Relaxed surfaces of AlN3Be3 (P-31m)

Miller indices refer to the conventional cell with roughly a = 5.0 Å, c = 4.7 Å. A slab's termination, or an adsorbate's site, needn't be the most stable one. Unless it was free, the lattice is the bulk crystal's, which may come from another functional.

A (0001) slab (6 Al, 18 Be and 18 N atoms), relaxed in r2SCAN:
42
Lattice="4.9444 0 0 -2.4722 4.282 0 0 0 26.9612" pbc="T T F"
Be 1.521 0 7.072
Be -0.76 1.317 7.072
Be 1.712 2.965 7.072
N 3.191 0 7.381
N 0.877 1.518 7.381
N -1.596 2.764 7.381
Al 2.472 1.427 8.664
Al 0 2.855 8.664
N 1.717 0 9.938
N -0.859 1.487 9.938
N 1.614 2.795 9.938
Be 3.348 0 10.383
Be 0.798 1.383 10.383
Be -1.674 2.899 10.383
Be 1.591 0 11.77
Be -0.796 1.378 11.77
Be 1.677 2.904 11.77
N 3.223 0 12.216
N 0.861 1.491 12.216
N -1.611 2.791 12.216
Al 2.472 1.427 13.481
Al 0 2.855 13.481
N 1.722 0 14.745
N -0.861 1.491 14.745
N 1.611 2.791 14.745
Be 3.353 0 15.191
Be 0.796 1.378 15.191
Be -1.677 2.904 15.191
Be 1.597 0 16.578
Be -0.798 1.383 16.578
Be 1.674 2.899 16.578
N 3.227 0 17.024
N 0.859 1.487 17.024
N -1.614 2.795 17.024
Al 2.472 1.427 18.297
Al 0 2.855 18.297
N 1.753 0 19.58
N -0.877 1.518 19.58
N 1.596 2.764 19.58
Be 3.424 0 19.889
Be 0.76 1.317 19.889
Be -1.712 2.965 19.889
